Relaxed point defects in NbSCl (P63mc)

Each is one defect in a periodic cell, named by the atoms that it adds and removes. Nearby atoms may have rearranged, and its site needn't be the most stable one. Unless it was free, the lattice is the bulk crystal's, which may come from another functional.

One Nb vacancy (Cl18Nb17S18, charge +1), relaxed in r2SCAN+rVV10:
53
Lattice="9.8147 0 0 4.9074 8.4998 0 0 0 12.5923" pbc="T T T"
Cl 8.118 0.911 1.422
Cl 4.904 0.954 1.43
Cl 8.18 6.621 1.424
Cl 11.453 6.616 1.416
Cl 1.684 0.895 1.475
Cl 3.226 3.751 1.513
Cl 6.549 3.776 1.49
Cl 9.794 3.867 1.452
Cl 4.911 6.632 1.496
Nb 6.556 1.825 3.142
Nb 4.888 4.712 3.145
Nb 9.815 7.554 3.095
Nb 13.027 7.599 3.133
Nb 3.255 1.8 3.179
Nb 8.213 4.768 3.157
Nb 11.363 4.762 3.165
Nb 6.611 7.567 3.17
S 8.246 0.981 4.598
S 1.667 0.916 4.696
S 4.928 0.916 4.68
S 3.22 3.755 4.698
S 6.569 3.757 4.694
S 9.814 3.798 4.666
S 4.899 6.648 4.695
S 8.206 6.617 4.726
S 11.434 6.642 4.683
Cl 3.272 1.884 7.744
Cl 6.545 1.883 7.742
Cl 4.909 4.72 7.74
Cl 8.181 4.718 7.743
Cl 11.444 4.717 7.742
Cl 6.543 7.555 7.745
Cl 9.81 7.556 7.743
Cl 13.087 7.559 7.741
Cl 9.815 1.888 7.751
Nb 1.643 0.95 9.443
Nb 4.916 0.952 9.44
Nb 8.19 0.951 9.442
Nb 3.281 3.782 9.436
Nb 6.551 3.783 9.435
Nb 9.821 3.783 9.443
Nb 4.917 6.617 9.437
Nb 8.185 6.615 9.437
Nb 11.459 6.616 9.435
S 3.274 1.892 11.011
S 6.547 1.894 11.009
S 9.818 1.891 11.015
S 4.909 4.724 11.009
S 8.178 4.723 11.009
S 11.458 4.725 11.006
S 6.547 7.554 11.01
S 9.818 7.555 11.006
S 13.091 7.555 11.004

One Nb vacancy (Cl18Nb17S18, charge -1, atomic moments summing to 1.6 μB), relaxed in r2SCAN+rVV10:
53
Lattice="9.8147 0 0 4.9074 8.4998 0 0 0 12.5923" pbc="T T T"
Cl 1.667 0.91 1.5
Cl 8.143 0.923 1.471
Cl 4.911 0.957 1.466
Cl 3.244 3.763 1.515
Cl 6.553 3.772 1.509
Cl 9.803 3.834 1.499
Cl 4.905 6.616 1.508
Cl 8.179 6.619 1.463
Cl 11.459 6.619 1.46
Nb 9.812 7.554 3.148
Nb 3.247 1.82 3.206
Nb 6.562 1.833 3.194
Nb 4.893 4.707 3.182
Nb 11.384 4.747 3.203
Nb 8.215 4.758 3.195
Nb 6.582 7.566 3.193
Nb 13.048 7.588 3.188
S 1.649 0.925 4.707
S 4.917 0.927 4.722
S 8.214 0.962 4.668
S 3.235 3.758 4.742
S 6.565 3.758 4.738
S 9.809 3.812 4.707
S 4.9 6.632 4.737
S 11.439 6.635 4.731
S 8.196 6.626 4.754
Cl 3.269 1.884 7.707
Cl 6.544 1.884 7.705
Cl 9.814 1.889 7.713
Cl 4.906 4.719 7.704
Cl 8.18 4.719 7.706
Cl 11.445 4.719 7.706
Cl 6.543 7.557 7.707
Cl 9.814 7.554 7.706
Cl 13.084 7.558 7.705
Nb 1.642 0.95 9.404
Nb 4.915 0.95 9.401
Nb 8.188 0.951 9.403
Nb 3.278 3.783 9.399
Nb 6.551 3.783 9.399
Nb 9.821 3.783 9.403
Nb 4.915 6.617 9.397
Nb 8.186 6.615 9.399
Nb 11.459 6.616 9.399
S 3.277 1.894 10.977
S 6.548 1.894 10.976
S 9.82 1.893 10.982
S 4.912 4.725 10.976
S 8.181 4.725 10.976
S 11.457 4.725 10.976
S 6.547 7.556 10.976
S 9.82 7.558 10.976
S 13.093 7.557 10.974

One Nb vacancy (Cl18Nb17S18, charge -3), relaxed in r2SCAN+rVV10:
53
Lattice="9.8147 0 0 4.9074 8.4998 0 0 0 12.5923" pbc="T T T"
Cl 1.654 0.919 1.52
Cl 8.157 0.93 1.509
Cl 4.916 0.961 1.474
Cl 3.267 3.774 1.498
Cl 6.554 3.773 1.513
Cl 9.803 3.821 1.517
Cl 4.909 6.619 1.515
Cl 8.19 6.622 1.477
Cl 11.465 6.615 1.472
Nb 6.549 1.839 3.23
Nb 3.249 1.852 3.22
Nb 4.899 4.71 3.201
Nb 11.413 4.727 3.217
Nb 8.206 4.764 3.214
Nb 6.588 7.554 3.214
Nb 9.811 7.55 3.19
Nb 13.049 7.573 3.223
S 1.654 0.918 4.721
S 8.186 0.944 4.71
S 9.808 3.809 4.717
S 4.9 0.934 4.762
S 3.25 3.764 4.768
S 6.569 3.765 4.76
S 4.909 6.631 4.759
S 8.202 6.627 4.788
S 11.441 6.611 4.768
Cl 3.256 1.879 7.678
Cl 6.542 1.881 7.679
Cl 9.81 1.886 7.697
Cl 4.896 4.714 7.681
Cl 8.175 4.721 7.678
Cl 11.432 4.712 7.677
Cl 6.539 7.551 7.676
Cl 9.81 7.55 7.667
Cl 13.076 7.553 7.676
Nb 1.646 0.944 9.388
Nb 8.186 0.95 9.395
Nb 4.911 0.953 9.381
Nb 3.271 3.782 9.385
Nb 6.549 3.788 9.382
Nb 9.82 3.792 9.392
Nb 4.914 6.618 9.376
Nb 8.183 6.619 9.373
Nb 11.457 6.61 9.381
S 3.28 1.898 10.96
S 6.549 1.899 10.957
S 9.827 1.901 10.967
S 4.911 4.73 10.957
S 8.18 4.733 10.959
S 11.459 4.731 10.964
S 6.549 7.557 10.958
S 9.821 7.563 10.954
S 13.093 7.559 10.957

One Nb vacancy (Cl18Nb17S18, charge -2, atomic moments summing to 0.8 μB), relaxed in r2SCAN+rVV10:
53
Lattice="9.8147 0 0 4.9074 8.4998 0 0 0 12.5923" pbc="T T T"
Cl 1.657 0.917 1.511
Cl 8.154 0.927 1.487
Cl 4.915 0.95 1.456
Cl 3.248 3.763 1.513
Cl 6.556 3.768 1.517
Cl 9.802 3.829 1.516
Cl 4.909 6.605 1.508
Cl 8.179 6.62 1.477
Cl 11.458 6.614 1.478
Nb 3.265 1.818 3.219
Nb 6.548 1.825 3.209
Nb 4.897 4.706 3.197
Nb 11.394 4.74 3.232
Nb 8.205 4.764 3.216
Nb 6.57 7.558 3.205
Nb 9.809 7.561 3.178
Nb 13.065 7.576 3.198
S 1.654 0.932 4.726
S 8.209 0.967 4.683
S 4.915 0.922 4.768
S 3.24 3.754 4.76
S 6.565 3.756 4.754
S 9.809 3.841 4.762
S 4.907 6.623 4.756
S 8.194 6.632 4.78
S 11.448 6.636 4.758
Cl 3.264 1.884 7.689
Cl 6.545 1.883 7.688
Cl 9.812 1.889 7.696
Cl 4.903 4.719 7.688
Cl 8.179 4.72 7.69
Cl 11.44 4.719 7.689
Cl 6.54 7.557 7.688
Cl 9.811 7.553 7.687
Cl 13.082 7.559 7.686
Nb 1.641 0.95 9.387
Nb 4.913 0.951 9.383
Nb 8.187 0.951 9.388
Nb 3.275 3.784 9.382
Nb 6.55 3.784 9.382
Nb 9.82 3.785 9.388
Nb 4.913 6.618 9.38
Nb 8.183 6.616 9.381
Nb 11.458 6.616 9.382
S 3.277 1.895 10.96
S 6.548 1.894 10.959
S 9.821 1.895 10.967
S 4.911 4.726 10.958
S 8.18 4.727 10.961
S 11.457 4.727 10.961
S 6.546 7.558 10.959
S 9.82 7.56 10.957
S 13.092 7.558 10.96

One S vacancy (Cl18Nb18S17, charge -2), relaxed in r2SCAN+rVV10:
53
Lattice="9.8147 0 0 4.9074 8.4998 0 0 0 12.5923" pbc="T T T"
Cl 8.191 0.947 1.433
Cl 1.64 0.953 1.436
Cl 4.918 0.952 1.435
Cl 3.27 3.796 1.408
Cl 6.548 3.795 1.409
Cl 9.818 3.794 1.412
Cl 4.931 6.621 1.414
Cl 8.199 6.617 1.42
Cl 11.475 6.62 1.418
Nb 3.264 1.886 3.145
Nb 6.535 1.88 3.145
Nb 9.801 1.882 3.144
Nb 4.898 4.725 3.113
Nb 8.17 4.721 3.118
Nb 11.444 4.723 3.118
Nb 6.549 7.534 3.131
Nb 9.822 7.538 3.132
Nb 13.1 7.535 3.131
S 1.623 0.928 4.705
S 4.893 0.928 4.711
S 8.164 0.926 4.71
S 3.265 3.777 4.698
S 6.531 3.774 4.697
S 9.807 3.776 4.697
S 4.911 6.6 4.707
S 8.18 6.602 4.706
S 11.453 6.604 4.704
Cl 3.256 1.876 7.748
Cl 6.557 1.876 7.749
Cl 9.817 1.893 7.733
Cl 8.179 4.747 7.744
Cl 11.451 4.741 7.732
Cl 13.078 7.554 7.737
Cl 4.904 4.692 7.758
Cl 6.551 7.56 7.752
Cl 9.811 7.56 7.772
Nb 9.817 3.779 9.401
Nb 4.909 6.601 9.441
Nb 1.556 0.935 9.451
Nb 4.915 0.941 9.468
Nb 8.292 0.927 9.452
Nb 3.246 3.772 9.463
Nb 6.579 3.784 9.465
Nb 8.181 6.623 9.477
Nb 11.456 6.619 9.467
S 3.212 1.884 11.023
S 6.628 1.888 11.014
S 4.91 4.709 11.022
S 8.227 4.678 11.028
S 11.419 4.686 11.024
S 6.493 7.59 11.032
S 9.822 7.567 11.047
S 13.136 7.581 11.034

One S vacancy (Cl18Nb18S17, charge -1, atomic moments summing to 0.9 μB), relaxed in r2SCAN+rVV10:
53
Lattice="9.8147 0 0 4.9074 8.4998 0 0 0 12.5923" pbc="T T T"
Cl 1.637 0.949 1.427
Cl 4.913 0.948 1.425
Cl 8.189 0.947 1.427
Cl 3.272 3.782 1.421
Cl 6.549 3.781 1.42
Cl 9.819 3.779 1.422
Cl 4.915 6.614 1.424
Cl 8.185 6.613 1.424
Cl 11.458 6.613 1.425
Nb 3.268 1.882 3.121
Nb 6.539 1.882 3.121
Nb 9.81 1.884 3.126
Nb 4.903 4.716 3.114
Nb 8.175 4.716 3.118
Nb 11.447 4.717 3.119
Nb 6.541 7.546 3.119
Nb 9.812 7.549 3.118
Nb 13.085 7.546 3.12
S 1.634 0.938 4.697
S 4.905 0.939 4.698
S 8.175 0.938 4.698
S 3.271 3.774 4.693
S 6.54 3.774 4.692
S 9.812 3.776 4.696
S 4.907 6.603 4.694
S 8.179 6.607 4.694
S 11.448 6.607 4.695
Cl 9.813 1.891 7.735
Cl 11.455 4.735 7.742
Cl 13.078 7.553 7.747
Cl 3.255 1.877 7.761
Cl 6.552 1.877 7.758
Cl 4.911 4.702 7.773
Cl 8.18 4.743 7.751
Cl 6.55 7.565 7.763
Cl 9.813 7.559 7.782
Nb 8.268 0.928 9.442
Nb 9.824 3.773 9.406
Nb 4.913 0.941 9.473
Nb 1.564 0.953 9.452
Nb 3.258 3.772 9.467
Nb 6.581 3.776 9.469
Nb 4.911 6.613 9.453
Nb 8.185 6.623 9.48
Nb 11.456 6.616 9.473
S 3.214 1.885 11.028
S 6.619 1.88 11.019
S 4.915 4.712 11.027
S 8.225 4.679 11.029
S 11.425 4.683 11.031
S 6.503 7.595 11.034
S 13.128 7.582 11.039
S 9.822 7.562 11.053

One Cl vacancy (Cl17Nb18S18, charge +1), relaxed in r2SCAN+rVV10:
53
Lattice="9.8147 0 0 4.9074 8.4998 0 0 0 12.5923" pbc="T T T"
Cl 1.641 0.943 1.447
Cl 4.913 0.944 1.442
Cl 8.185 0.943 1.446
Cl 3.276 3.778 1.443
Cl 6.549 3.778 1.444
Cl 9.82 3.777 1.446
Cl 4.913 6.612 1.444
Cl 8.184 6.611 1.442
Cl 11.458 6.612 1.441
Nb 3.267 1.88 3.137
Nb 6.54 1.88 3.136
Nb 9.811 1.88 3.138
Nb 4.903 4.714 3.136
Nb 8.176 4.714 3.136
Nb 11.446 4.714 3.136
Nb 6.539 7.547 3.138
Nb 9.812 7.546 3.135
Nb 13.083 7.548 3.138
S 1.637 0.943 4.708
S 4.91 0.94 4.705
S 8.182 0.942 4.708
S 3.273 3.774 4.705
S 6.546 3.774 4.705
S 9.817 3.773 4.706
S 4.909 6.607 4.707
S 8.182 6.607 4.706
S 11.452 6.607 4.706
Cl 9.815 7.549 7.728
Cl 3.204 1.891 7.754
Cl 6.61 1.894 7.758
Cl 4.91 4.72 7.753
Cl 8.214 4.656 7.762
Cl 11.423 4.654 7.753
Cl 6.508 7.614 7.767
Cl 13.129 7.606 7.762
Nb 4.92 0.947 9.421
Nb 3.273 3.777 9.441
Nb 6.565 3.782 9.445
Nb 4.924 6.622 9.448
Nb 8.185 6.613 9.423
Nb 11.466 6.614 9.422
Nb 1.57 0.994 9.482
Nb 8.266 0.994 9.484
Nb 9.825 3.687 9.475
S 3.271 1.876 10.985
S 6.547 1.874 10.989
S 4.911 4.717 10.994
S 8.201 4.722 10.99
S 11.44 4.718 10.984
S 6.56 7.562 10.993
S 9.823 7.554 10.954
S 13.079 7.559 10.989
S 9.816 1.886 11.084

One interstitial Nb atom (Cl18Nb19S18, charge +1), loosely relaxed in r2SCAN+rVV10:
55
Lattice="9.8147 0 0 4.9074 8.4998 0 0 0 12.5923" pbc="T T T"
Cl 4.917 0.918 1.311
Cl 3.254 3.793 1.312
Cl 6.542 3.774 1.32
Cl 9.782 3.817 1.309
Cl 8.183 6.571 1.318
Cl 11.434 6.603 1.333
Cl 8.231 0.945 1.494
Cl 4.935 6.647 1.492
Cl 1.554 0.891 1.589
Nb 3.316 1.906 2.983
Nb 6.496 1.906 3.018
Nb 4.904 4.663 3.018
Nb 8.145 4.694 3.037
Nb 11.385 4.69 3.021
Nb 9.76 7.505 3.021
Nb 12.956 7.474 3.112
Nb 9.775 1.783 3.365
Nb 6.451 7.551 3.358
S 4.9 0.927 4.571
S 3.257 3.769 4.568
S 6.52 3.757 4.613
S 11.328 6.532 4.638
S 9.775 3.804 4.674
S 8.192 6.549 4.679
S 7.825 0.848 4.768
S 4.657 6.344 4.763
S 2.041 1.167 4.885
Nb 0.131 0.066 5.451
Cl 3.312 1.918 7.742
Cl 6.558 1.911 7.725
Cl 9.835 1.896 7.675
Cl 4.93 4.731 7.725
Cl 8.2 4.737 7.715
Cl 11.477 4.738 7.716
Cl 6.56 7.575 7.679
Cl 9.838 7.576 7.716
Cl 13.121 7.58 7.685
Nb 1.674 0.974 9.416
Nb 4.941 0.967 9.42
Nb 8.207 0.973 9.413
Nb 3.302 3.806 9.42
Nb 6.578 3.803 9.413
Nb 9.848 3.813 9.415
Nb 4.94 6.63 9.415
Nb 8.222 6.631 9.413
Nb 11.478 6.633 9.409
S 3.297 1.908 10.995
S 6.579 1.91 10.991
S 9.846 1.912 10.978
S 4.939 4.75 10.99
S 8.212 4.746 10.983
S 11.473 4.75 10.985
S 6.575 7.578 10.977
S 9.845 7.569 10.985
S 13.116 7.578 10.979

One interstitial Nb atom (Cl18Nb19S18, charge +3), relaxed in r2SCAN+rVV10:
55
Lattice="9.8147 0 0 4.9074 8.4998 0 0 0 12.5923" pbc="T T T"
Cl 1.664 0.926 1.402
Cl 3.287 3.731 1.432
Cl 9.855 3.736 1.425
Cl 4.943 0.895 1.498
Cl 8.196 0.896 1.499
Cl 6.569 3.733 1.494
Cl 4.933 6.567 1.492
Cl 8.208 6.567 1.486
Cl 11.479 6.576 1.494
Nb 3.298 1.83 3.187
Nb 6.561 1.842 3.191
Nb 9.823 1.836 3.184
Nb 4.936 4.675 3.191
Nb 8.185 4.675 3.19
Nb 11.465 4.678 3.186
Nb 6.563 7.488 3.188
Nb 9.827 7.5 3.187
Nb 13.108 7.502 3.189
S 1.656 0.893 4.738
S 3.294 3.729 4.743
S 9.834 3.728 4.745
S 4.922 0.896 4.762
S 8.205 0.899 4.762
S 6.565 3.738 4.765
S 4.939 6.56 4.761
S 8.191 6.558 4.761
S 11.47 6.558 4.757
Cl 6.574 1.903 7.688
Cl 4.935 4.726 7.742
Cl 8.217 4.719 7.74
Cl 6.588 7.535 7.708
Cl 9.841 7.535 7.676
Cl 13.121 7.522 7.679
Cl 3.25 1.88 7.845
Cl 9.893 1.881 7.842
Cl 11.471 4.662 7.777
Nb 4.989 0.886 9.361
Nb 8.176 0.886 9.36
Nb 6.585 3.812 9.409
Nb 4.965 6.649 9.398
Nb 8.218 6.64 9.4
Nb 11.475 6.64 9.383
Nb 3.354 3.821 9.48
Nb 9.805 3.814 9.493
Nb 1.671 1.107 9.701
S 6.579 1.883 10.942
S 4.996 4.794 11.007
S 8.166 4.785 11.019
S 6.588 7.574 11.02
S 9.867 7.556 10.969
S 13.107 7.55 10.957
S 3.666 1.929 11.101
S 9.492 1.902 11.109
S 11.497 4.853 11.059
Nb 1.666 2.682 11.994

One interstitial Nb atom (Cl18Nb19S18, charge +5), relaxed in r2SCAN+rVV10:
55
Lattice="9.8147 0 0 4.9074 8.4998 0 0 0 12.5923" pbc="T T T"
Cl 1.628 0.937 1.477
Cl 8.186 0.934 1.458
Cl 6.539 3.775 1.542
Cl 9.814 3.785 1.547
Cl 4.91 6.624 1.456
Cl 8.183 6.605 1.55
Cl 4.903 0.948 1.551
Cl 3.266 3.775 1.553
Cl 11.438 6.605 1.551
Nb 3.273 1.884 3.249
Nb 6.516 1.888 3.247
Nb 9.798 1.895 3.241
Nb 4.894 4.7 3.243
Nb 8.157 4.706 3.239
Nb 11.442 4.711 3.246
Nb 6.541 7.533 3.247
Nb 13.061 7.541 3.241
Nb 9.8 7.558 3.242
S 1.626 0.944 4.777
S 8.17 0.94 4.777
S 4.901 0.951 4.812
S 3.277 3.773 4.806
S 6.525 3.77 4.807
S 9.802 3.774 4.799
S 4.897 6.603 4.783
S 8.168 6.607 4.803
S 11.445 6.613 4.802
Cl 8.174 4.72 7.74
Cl 11.463 4.707 7.75
Cl 3.27 1.889 7.788
Cl 6.563 1.89 7.79
Cl 9.81 1.855 7.783
Cl 4.919 4.742 7.794
Cl 6.514 7.567 7.791
Cl 9.813 7.567 7.753
Cl 13.096 7.558 7.79
Nb 9.812 3.825 9.433
Nb 8.224 6.582 9.436
Nb 11.429 6.591 9.442
Nb 8.193 0.946 9.497
Nb 1.647 0.954 9.488
Nb 4.922 0.963 9.455
Nb 3.295 3.781 9.455
Nb 6.556 3.784 9.458
Nb 4.916 6.63 9.506
S 3.309 1.905 11.041
S 6.542 1.899 11.043
S 9.843 2.043 11.048
S 4.921 4.714 11.044
S 8.2 4.728 11.027
S 11.453 4.728 11.011
S 6.699 7.499 11.041
S 12.966 7.495 11.031
S 9.826 7.551 11.008
Nb 4.915 8.495 12.169

One interstitial Nb atom (Cl18Nb19S18, charge -1, atomic moments summing to 1.7 μB), loosely relaxed in r2SCAN+rVV10:
55
Lattice="9.8147 0 0 4.9074 8.4998 0 0 0 12.5923" pbc="T T T"
Cl 4.869 0.915 1.312
Cl 3.219 3.775 1.305
Cl 6.513 3.773 1.308
Cl 9.761 3.812 1.299
Cl 8.178 6.55 1.297
Cl 11.416 6.602 1.312
Cl 8.196 0.955 1.477
Cl 4.918 6.644 1.487
Cl 1.527 0.895 1.553
Nb 3.27 1.897 3.005
Nb 6.456 1.91 3.017
Nb 4.874 4.645 3.014
Nb 8.116 4.688 3.042
Nb 11.364 4.695 3.019
Nb 9.741 7.496 3.018
Nb 12.934 7.478 3.093
Nb 9.766 1.765 3.375
Nb 6.399 7.597 3.395
S 4.865 0.915 4.576
S 3.221 3.765 4.576
S 6.489 3.755 4.62
S 11.315 6.539 4.638
S 7.827 0.873 4.737
S 9.754 3.797 4.675
S 4.663 6.346 4.744
S 8.157 6.558 4.674
S 1.934 1.123 4.858
Nb 0.027 0.025 5.554
Cl 9.877 1.85 7.616
Cl 6.569 7.589 7.647
Cl 3.333 1.914 7.712
Cl 6.594 1.918 7.715
Cl 4.968 4.732 7.725
Cl 8.244 4.742 7.736
Cl 11.496 4.727 7.719
Cl 9.864 7.58 7.72
Cl 13.147 7.575 7.676
Nb 1.694 0.964 9.411
Nb 4.973 0.979 9.415
Nb 8.252 0.982 9.408
Nb 3.329 3.811 9.42
Nb 6.619 3.81 9.426
Nb 4.979 6.642 9.422
Nb 11.512 6.64 9.424
Nb 8.244 6.655 9.443
Nb 9.888 3.8 9.456
S 3.326 1.915 10.984
S 6.615 1.914 10.988
S 9.881 1.904 10.995
S 4.971 4.756 10.993
S 8.248 4.764 10.998
S 11.515 4.764 10.995
S 6.601 7.592 11
S 9.884 7.594 10.988
S 13.152 7.59 10.985

One interstitial Nb atom (Cl18Nb19S18, charge -3), loosely relaxed in r2SCAN+rVV10:
55
Lattice="9.8147 0 0 4.9074 8.4998 0 0 0 12.5923" pbc="T T T"
Cl 1.603 0.925 1.291
Cl 4.901 0.928 1.31
Cl 8.163 0.899 1.299
Cl 6.534 3.827 1.331
Cl 9.782 3.817 1.317
Cl 8.146 6.631 1.329
Cl 3.225 3.775 1.372
Cl 4.865 6.597 1.356
Cl 11.42 6.616 1.356
Nb 6.573 1.921 2.993
Nb 9.72 1.91 2.985
Nb 3.227 1.749 3.068
Nb 4.877 4.691 3.079
Nb 8.144 4.74 3.073
Nb 11.376 4.708 3.081
Nb 6.458 7.535 3.064
Nb 9.807 7.543 3.079
Nb 13.045 7.519 3.057
S 1.334 0.885 4.602
S 5.101 0.918 4.594
S 8.139 0.939 4.596
S 3.219 3.668 4.642
S 9.75 3.746 4.625
S 6.513 3.758 4.632
S 4.842 6.564 4.657
S 8.124 6.632 4.663
S 11.43 6.578 4.663
Nb 3.218 1.556 5.749
Cl 6.545 1.891 7.788
Cl 9.89 1.887 7.779
Cl 4.928 4.728 7.814
Cl 8.222 4.736 7.825
Cl 11.498 4.726 7.798
Cl 6.576 7.616 7.784
Cl 9.827 7.605 7.785
Cl 13.108 7.577 7.766
Cl 3.309 1.943 8.023
Nb 8.221 0.971 9.488
Nb 6.591 3.796 9.54
Nb 9.879 3.784 9.538
Nb 11.479 6.644 9.493
Nb 4.95 6.652 9.501
Nb 8.219 6.665 9.528
Nb 4.99 0.948 9.593
Nb 1.638 0.953 9.61
Nb 3.322 3.882 9.609
S 3.324 1.934 11.134
S 6.624 1.932 11.109
S 9.815 1.926 11.118
S 5.002 4.791 11.116
S 8.233 4.764 11.079
S 11.464 4.79 11.113
S 6.574 7.55 11.116
S 9.865 7.551 11.108
S 13.122 7.583 11.055

One interstitial Nb atom (Cl18Nb19S18, charge +2, atomic moments summing to 0.9 μB), relaxed in r2SCAN+rVV10:
55
Lattice="9.8147 0 0 4.9074 8.4998 0 0 0 12.5923" pbc="T T T"
Cl 1.661 0.926 1.408
Cl 3.288 3.738 1.437
Cl 9.851 3.738 1.431
Cl 4.943 0.898 1.492
Cl 8.193 0.897 1.496
Cl 6.569 3.735 1.485
Cl 4.932 6.569 1.485
Cl 8.206 6.57 1.48
Cl 11.476 6.578 1.487
Nb 3.297 1.835 3.18
Nb 6.56 1.842 3.184
Nb 9.822 1.838 3.18
Nb 4.934 4.677 3.182
Nb 8.184 4.678 3.183
Nb 11.465 4.681 3.181
Nb 6.56 7.491 3.181
Nb 9.828 7.503 3.18
Nb 13.106 7.504 3.181
S 1.655 0.896 4.736
S 3.292 3.73 4.742
S 9.833 3.731 4.744
S 4.922 0.898 4.757
S 8.204 0.899 4.758
S 6.564 3.739 4.758
S 4.936 6.561 4.755
S 8.192 6.562 4.755
S 11.47 6.561 4.754
Cl 6.568 1.9 7.678
Cl 4.929 4.724 7.728
Cl 8.222 4.708 7.733
Cl 6.591 7.516 7.698
Cl 9.843 7.53 7.681
Cl 13.126 7.525 7.685
Cl 11.472 4.672 7.795
Cl 3.249 1.878 7.853
Cl 9.894 1.89 7.854
Nb 4.994 0.892 9.363
Nb 8.172 0.901 9.356
Nb 6.582 3.821 9.402
Nb 4.971 6.643 9.4
Nb 8.222 6.629 9.405
Nb 11.487 6.638 9.388
Nb 3.379 3.813 9.495
Nb 9.791 3.807 9.521
Nb 1.668 1.118 9.716
S 6.579 1.881 10.935
S 4.999 4.79 11.019
S 8.161 4.782 11.035
S 6.591 7.572 11.021
S 9.869 7.554 10.969
S 13.11 7.551 10.955
S 3.688 1.927 11.113
S 9.467 1.879 11.141
S 11.493 4.851 11.058
Nb 1.668 2.67 11.976

One interstitial Nb atom (Cl18Nb19S18, charge +4, atomic moments summing to 0.9 μB), loosely relaxed in r2SCAN+rVV10:
55
Lattice="9.8147 0 0 4.9074 8.4998 0 0 0 12.5923" pbc="T T T"
Cl 1.662 0.946 1.52
Cl 8.195 0.955 1.494
Cl 4.943 6.625 1.494
Cl 4.923 0.952 1.56
Cl 3.288 3.78 1.559
Cl 6.556 3.78 1.551
Cl 9.83 3.786 1.556
Cl 8.201 6.612 1.56
Cl 11.461 6.612 1.557
Nb 8.175 4.712 3.247
Nb 9.821 7.56 3.25
Nb 3.293 1.891 3.262
Nb 6.533 1.894 3.26
Nb 9.823 1.899 3.258
Nb 4.915 4.699 3.259
Nb 11.462 4.713 3.25
Nb 6.564 7.543 3.264
Nb 13.081 7.545 3.255
S 1.649 0.948 4.804
S 8.187 0.946 4.795
S 4.922 0.952 4.823
S 3.289 3.779 4.82
S 6.545 3.774 4.821
S 9.823 3.78 4.81
S 4.916 6.606 4.8
S 8.193 6.606 4.815
S 11.461 6.613 4.811
Cl 8.16 4.716 7.738
Cl 11.445 4.696 7.735
Cl 9.791 7.567 7.732
Cl 3.254 1.885 7.772
Cl 6.545 1.888 7.77
Cl 9.801 1.87 7.772
Cl 4.906 4.739 7.78
Cl 13.074 7.548 7.768
Cl 6.51 7.566 7.777
Nb 4.906 0.965 9.438
Nb 3.281 3.778 9.441
Nb 6.542 3.78 9.447
Nb 9.797 3.812 9.427
Nb 8.199 6.587 9.419
Nb 11.387 6.577 9.418
Nb 1.642 0.956 9.47
Nb 8.172 0.952 9.459
Nb 4.905 6.627 9.478
S 3.29 1.903 11.027
S 6.53 1.895 11.029
S 9.823 2.006 11.041
S 4.905 4.716 11.029
S 8.175 4.725 11.016
S 11.435 4.716 11.001
S 6.685 7.527 11.046
S 9.804 7.548 10.997
S 12.942 7.489 10.957
Nb 14.651 8.445 12.218

One interstitial Nb atom (Cl18Nb19S18, charge -2, atomic moments summing to 2.4 μB), relaxed in r2SCAN+rVV10:
55
Lattice="9.8147 0 0 4.9074 8.4998 0 0 0 12.5923" pbc="T T T"
Cl 1.61 0.916 1.309
Cl 4.894 0.909 1.309
Cl 8.164 0.906 1.316
Cl 3.25 3.769 1.314
Cl 6.543 3.762 1.327
Cl 9.787 3.767 1.314
Cl 4.864 6.587 1.321
Cl 8.154 6.564 1.315
Cl 11.448 6.595 1.32
Nb 3.237 1.858 2.989
Nb 6.533 1.851 3.017
Nb 9.757 1.866 3.01
Nb 4.885 4.699 3.027
Nb 11.402 4.708 3.023
Nb 6.496 7.484 3.014
Nb 9.787 7.491 3.02
Nb 13.052 7.526 3.036
Nb 8.154 4.688 3.052
S 1.478 0.831 4.591
S 4.963 0.853 4.584
S 8.149 0.917 4.61
S 6.506 3.736 4.612
S 9.792 3.738 4.612
S 3.234 3.839 4.596
S 4.873 6.572 4.615
S 8.142 6.583 4.612
S 11.421 6.58 4.619
Nb 3.209 1.81 5.804
Cl 6.533 1.903 7.815
Cl 9.873 1.893 7.798
Cl 4.912 4.734 7.831
Cl 8.208 4.747 7.838
Cl 11.494 4.725 7.821
Cl 6.564 7.628 7.804
Cl 9.826 7.614 7.814
Cl 13.099 7.579 7.787
Cl 3.311 1.945 8.098
Nb 8.211 0.978 9.506
Nb 9.867 3.79 9.545
Nb 11.472 6.647 9.515
Nb 4.94 6.658 9.516
Nb 8.21 6.672 9.54
Nb 4.998 0.949 9.625
Nb 1.619 0.961 9.626
Nb 6.58 3.809 9.553
Nb 3.312 3.895 9.639
S 6.623 1.945 11.13
S 9.803 1.933 11.133
S 4.995 4.799 11.135
S 8.225 4.768 11.091
S 11.445 4.794 11.132
S 9.854 7.549 11.131
S 6.566 7.555 11.129
S 13.112 7.592 11.073
S 3.313 1.934 11.16
